Relaxed structures from a DFT study of these cases:
- Mo(CO)6 adsorbed on a full inhibitor layer of acetylacetone (enol) (bound by Hacac → C5H7O2* + ½ H2; 2.7 per nm²), less one molecule per cell, on bare W(110)
- the reaction [C5H7O2]* + Mo(CO)6 → [C5H7O2]Mo(CO)5* + CO at a full inhibitor layer of acetylacetone (enol) (bound by Hacac → C5H7O2* + ½ H2; 2.7 per nm²) on bare W(110)
- the reaction Mo(CO)6 → Mo(CO)5* + CO* at a full inhibitor layer of acetylacetone (enol) (bound by Hacac → C5H7O2* + ½ H2; 2.7 per nm²), less one molecule per cell, on bare W(110)
- Mo(CO)6 adsorbed on a full inhibitor layer of acetylacetone (enol) (bound by Hacac → C5H7O2* + ½ H2; 2.7 per nm²) on bare W(110)
- the reaction Mo(CO)6 → Mo(CO)5* + CO* at a full inhibitor layer of acetylacetone (enol) (bound by Hacac → C5H7O2* + ½ H2; 2.7 per nm²) on bare W(110)

They can include metastable forms and reference structures, such as a clean host or a free molecule. Learned potentials proposed many of the starting structures, and made any amorphous part.

A slab (C21H21MoO12W84), relaxed in r2SCAN+rVV10 with the first 42 atoms held:
139
Lattice="12.9382 0 0 -5.9863 11.47 0 0 0 27.5" pbc="T T F"
W 3.862 0.273 6
W 11.586 0.819 6
W 6.373 1.365 6
W 1.159 1.912 6
W 8.883 2.458 6
W 3.669 3.004 6
W -1.545 3.55 6
W 6.179 4.096 6
W 0.965 4.643 6
W 8.69 5.189 6
W 3.476 5.735 6
W -1.738 6.281 6
W 5.986 6.827 6
W 0.772 7.374 6
W 8.497 7.92 6
W 3.283 8.466 6
W -1.931 9.012 6
W 5.793 9.558 6
W 0.579 10.104 6
W -4.635 10.651 6
W 3.09 11.197 6
W 0 0 8.235
W 7.724 0.546 8.235
W 2.51 1.092 8.235
W 10.235 1.639 8.235
W 5.021 2.185 8.235
W -0.193 2.731 8.235
W 7.531 3.277 8.235
W 2.317 3.823 8.235
W 10.042 4.37 8.235
W 4.828 4.916 8.235
W -0.386 5.462 8.235
W 7.338 6.008 8.235
W 2.124 6.554 8.235
W -3.09 7.101 8.235
W 4.635 7.647 8.235
W -0.579 8.193 8.235
W 7.145 8.739 8.235
W 1.931 9.285 8.235
W -3.283 9.832 8.235
W 4.441 10.378 8.235
W -0.772 10.924 8.235
W 3.833 0.28 10.447
W 6.182 4.073 10.44
W 8.669 5.191 10.436
W 3.5 5.724 10.439
W 0.75 7.381 10.443
W -1.936 9.015 10.422
W 11.586 0.824 10.473
W 6.381 1.343 10.496
W 1.146 1.899 10.49
W 8.868 2.471 10.471
W 3.65 2.997 10.458
W -1.526 3.562 10.52
W 0.965 4.641 10.492
W -1.756 6.278 10.473
W 5.99 6.814 10.455
W 8.496 7.929 10.495
W 3.288 8.46 10.511
W 5.782 9.55 10.453
W 0.602 10.107 10.5
W -4.644 10.639 10.506
W 3.09 11.192 10.48
W 2.557 1.071 12.645
W 5.049 2.098 12.64
W 10.018 4.413 12.635
W 4.881 4.914 12.607
W 7.27 5.962 12.599
W 2.102 6.482 12.572
W -3.19 7.107 12.629
W -0.584 8.176 12.579
W 4.448 10.373 12.616
W -0.779 10.867 12.639
W 7.867 0.551 12.748
W 10.223 1.649 12.691
W -0.081 2.839 12.737
W 7.527 3.271 12.657
W 2.381 3.72 12.686
W 7.063 8.717 12.688
W -3.142 9.819 12.674
W -0.41 5.461 12.82
W 4.655 7.625 12.786
W 6.965 11.42 12.771
W 1.883 9.243 12.873
C 3.404 5.718 14
C 0.971 7.623 14.043
O 12.04 1.548 14.125
O 7.534 2.007 14.309
O 3.657 4.431 14.341
O -3.536 8.496 14.257
C 3.934 9.053 14.256
O -3.374 11.207 14.274
O -0.282 7.114 14.359
O 1.42 10.791 14.366
O -0.41 4.166 14.453
C 5.443 0.771 14.596
C 6.143 2.076 14.609
C 10.296 3.161 14.554
C -1.784 4.377 14.669
C 8.044 8.601 14.664
C 7.485 9.961 14.691
O 4.371 10.177 14.716
C 0.035 10.885 14.687
C -4.743 11.263 14.654
C 10.766 1.773 14.751
H 4.507 0.81 15.148
H 9.371 3.273 15.115
Mo 2.812 7.445 15.188
H 6.578 10.003 15.29
H 7.871 6.632 15.514
H 6.311 3.954 15.628
H 1.413 1.692 15.657
C 5.905 2.955 15.803
H -1.615 6.205 15.825
C 7.705 7.677 15.795
H -0.069 9.036 15.792
C 1.127 0.66 15.881
C -2.074 5.221 15.885
C -0.391 10.072 15.876
H 4.841 3.06 16.008
H 9.786 5.34 15.992
H -1.48 10.087 15.95
C 10.544 1.163 16.095
H 6.659 7.79 16.069
H 10.926 0.151 16.155
H 0.119 0.663 16.284
H 9.47 1.119 16.283
C 4.251 6.586 16.311
C 1.574 6.364 16.373
H 1.805 0.268 16.647
C 2.671 8.926 16.575
H 6.397 2.522 16.682
H 8.328 7.905 16.669
H -1.686 4.716 16.777
H 0.032 10.496 16.794
H 11.007 1.782 16.872
O 5.003 5.99 16.941
O 0.88 5.809 17.097
O 2.671 9.752 17.366

A slab (C15H21O6W84), relaxed in r2SCAN+rVV10 with the first 42 atoms held:
126
Lattice="12.9382 0 0 -5.9863 11.47 0 0 0 25" pbc="T T F"
W 3.862 0.273 6
W 11.586 0.819 6
W 6.373 1.365 6
W 1.159 1.912 6
W 8.883 2.458 6
W 3.669 3.004 6
W -1.545 3.55 6
W 6.179 4.096 6
W 0.965 4.643 6
W 8.69 5.189 6
W 3.476 5.735 6
W -1.738 6.281 6
W 5.986 6.827 6
W 0.772 7.374 6
W 8.497 7.92 6
W 3.283 8.466 6
W -1.931 9.012 6
W 5.793 9.558 6
W 0.579 10.104 6
W -4.635 10.651 6
W 3.09 11.197 6
W 0 0 8.235
W 7.724 0.546 8.235
W 2.51 1.092 8.235
W 10.235 1.639 8.235
W 5.021 2.185 8.235
W -0.193 2.731 8.235
W 7.531 3.277 8.235
W 2.317 3.823 8.235
W 10.042 4.37 8.235
W 4.828 4.916 8.235
W -0.386 5.462 8.235
W 7.338 6.008 8.235
W 2.124 6.554 8.235
W -3.09 7.101 8.235
W 4.635 7.647 8.235
W -0.579 8.193 8.235
W 7.145 8.739 8.235
W 1.931 9.285 8.235
W -3.283 9.832 8.235
W 4.441 10.378 8.235
W -0.772 10.924 8.235
W 11.59 0.829 10.449
W 3.648 2.997 10.443
W 8.668 5.198 10.444
W 3.842 0.272 10.463
W 6.373 1.351 10.505
W 1.145 1.878 10.496
W 8.861 2.469 10.462
W -1.537 3.537 10.516
W 6.161 4.08 10.482
W 0.959 4.63 10.475
W 3.474 5.729 10.461
W -1.749 6.257 10.48
W 5.987 6.826 10.469
W 0.775 7.367 10.469
W 8.504 7.926 10.51
W 3.279 8.452 10.452
W -1.918 8.988 10.452
W 5.782 9.568 10.45
W 0.603 10.11 10.486
W -4.643 10.625 10.525
W 3.096 11.196 10.459
W 4.428 10.309 12.546
W 2.55 1.096 12.629
W 7.546 3.289 12.64
W 2.364 3.803 12.6
W 4.83 4.931 12.624
W 7.297 5.971 12.619
W 2.114 6.527 12.621
W 4.597 7.626 12.623
W -0.568 8.128 12.589
W -0.808 10.857 12.642
W 7.836 0.549 12.723
W 10.201 1.596 12.664
W 4.976 2.139 12.739
W -0.113 2.787 12.735
W 9.963 4.381 12.68
W -0.325 5.466 12.675
W -3.128 7.092 12.689
W 7.015 8.721 12.719
W 1.919 9.246 12.703
W -3.159 9.8 12.707
W 6.906 11.402 12.822
O 11.985 1.5 14.138
O 7.3 1.958 14.236
O -3.515 11.209 14.245
O -0.621 4.183 14.302
O -3.565 8.481 14.301
O 1.366 10.671 14.255
C 5.376 0.571 14.74
C 10.691 1.644 14.735
C 5.932 1.932 14.697
C 10.217 3.015 14.736
C -1.995 4.281 14.683
C 7.998 8.547 14.675
C 0.004 10.726 14.685
C -4.856 11.213 14.713
C 7.432 9.9 14.787
H 4.421 0.528 15.257
H 9.263 3.091 15.251
H 7.894 6.542 15.432
H 0.002 8.708 15.41
H 6.548 9.907 15.417
H 4.63 11.133 15.529
H -1.786 6.217 15.588
H 1.293 1.665 15.665
H 6.094 3.814 15.698
C -0.329 9.703 15.731
C 10.349 0.683 15.824
C -2.16 5.222 15.845
C 7.652 7.561 15.757
C 1.034 0.634 15.922
C 5.753 2.797 15.912
H -1.407 9.668 15.893
H 9.269 0.701 15.98
H 6.585 7.596 15.979
H 9.726 5.308 16.114
H 4.696 2.847 16.178
H 0.035 0.626 16.349
H 1.736 0.274 16.683
H -1.604 4.852 16.715
H 8.22 7.776 16.671
H 0.17 9.938 16.679
H 10.842 0.927 16.773
H 6.314 2.401 16.768

A slab (C21H21MoO12W84), relaxed in r2SCAN+rVV10 with the first 42 atoms held:
139
Lattice="12.9382 0 0 -5.9863 11.47 0 0 0 27.5" pbc="T T F"
W 3.862 0.273 6
W 11.586 0.819 6
W 6.373 1.365 6
W 1.159 1.912 6
W 8.883 2.458 6
W 3.669 3.004 6
W -1.545 3.55 6
W 6.179 4.096 6
W 0.965 4.643 6
W 8.69 5.189 6
W 3.476 5.735 6
W -1.738 6.281 6
W 5.986 6.827 6
W 0.772 7.374 6
W 8.497 7.92 6
W 3.283 8.466 6
W -1.931 9.012 6
W 5.793 9.558 6
W 0.579 10.104 6
W -4.635 10.651 6
W 3.09 11.197 6
W 0 0 8.235
W 7.724 0.546 8.235
W 2.51 1.092 8.235
W 10.235 1.639 8.235
W 5.021 2.185 8.235
W -0.193 2.731 8.235
W 7.531 3.277 8.235
W 2.317 3.823 8.235
W 10.042 4.37 8.235
W 4.828 4.916 8.235
W -0.386 5.462 8.235
W 7.338 6.008 8.235
W 2.124 6.554 8.235
W -3.09 7.101 8.235
W 4.635 7.647 8.235
W -0.579 8.193 8.235
W 7.145 8.739 8.235
W 1.931 9.285 8.235
W -3.283 9.832 8.235
W 4.441 10.378 8.235
W -0.772 10.924 8.235
W 3.838 0.28 10.449
W 8.667 5.197 10.444
W 3.505 5.717 10.44
W -1.922 9.007 10.431
W 5.787 9.566 10.441
W 11.578 0.823 10.472
W 6.373 1.351 10.515
W 1.138 1.893 10.474
W 8.854 2.474 10.473
W 3.658 3.004 10.453
W -1.54 3.558 10.512
W 6.168 4.083 10.478
W 0.954 4.63 10.469
W -1.751 6.278 10.479
W 6.002 6.808 10.461
W 0.762 7.363 10.462
W 8.506 7.931 10.493
W 3.292 8.463 10.471
W 0.604 10.101 10.503
W -4.638 10.639 10.503
W 3.09 11.199 10.475
W 2.138 6.476 12.536
W 2.545 1.048 12.638
W 2.316 3.716 12.612
W 10.009 4.408 12.641
W 7.288 5.981 12.631
W -3.168 7.099 12.639
W -0.559 8.155 12.62
W 4.436 10.366 12.621
W -0.771 10.866 12.635
W 7.873 0.533 12.746
W 10.208 1.646 12.692
W 5.022 2.123 12.684
W -0.154 2.798 12.703
W 7.522 3.3 12.667
W 4.682 7.666 12.668
W 7.099 8.745 12.676
W -3.128 9.803 12.672
W 4.785 4.976 12.771
W -0.385 5.431 12.815
W 1.872 9.229 12.832
W 6.956 11.423 12.761
C 1.097 7.57 14.006
O 12.022 1.524 14.136
O 7.539 1.982 14.283
C 3.769 4.201 14.295
O -3.539 8.499 14.258
C 4.102 8.947 14.28
O -3.346 11.208 14.272
O -0.401 4.12 14.43
O -0.154 7.068 14.37
O 1.448 10.755 14.36
C 5.462 0.728 14.592
C 6.164 2.03 14.644
C 10.297 3.157 14.566
C -4.71 11.286 14.643
C -1.763 4.355 14.677
C 8.038 8.616 14.658
C 7.489 9.997 14.651
C 0.065 10.839 14.679
C 10.747 1.758 14.755
O 4.391 10.09 14.757
O 2.984 3.612 15.006
Mo 3.108 7.168 15.032
H 9.376 3.283 15.131
H 4.529 0.756 15.151
H 6.59 10.049 15.263
H 7.846 6.687 15.594
H 1.45 1.713 15.658
H 6.381 3.852 15.753
H -1.52 6.178 15.821
C 7.711 7.746 15.832
H -0.011 8.986 15.77
C 1.152 0.684 15.869
C 6.016 2.835 15.904
C -2.014 5.212 15.891
H -1.437 10.015 15.945
C -0.349 10.017 15.864
H 9.852 5.369 16.01
C 10.513 1.139 16.093
C 1.88 5.961 16.116
H 6.676 7.897 16.13
H 10.903 0.13 16.151
H 4.98 2.887 16.231
C 4.571 6.394 16.179
H 0.138 0.689 16.257
H 9.437 1.086 16.271
C 2.699 8.543 16.4
H 1.816 0.281 16.642
H 6.608 2.361 16.696
H 8.361 7.997 16.679
H -1.632 4.698 16.781
O 1.173 5.378 16.8
H 0.076 10.439 16.781
H 10.966 1.755 16.878
O 5.307 5.908 16.92
O 2.561 9.363 17.191
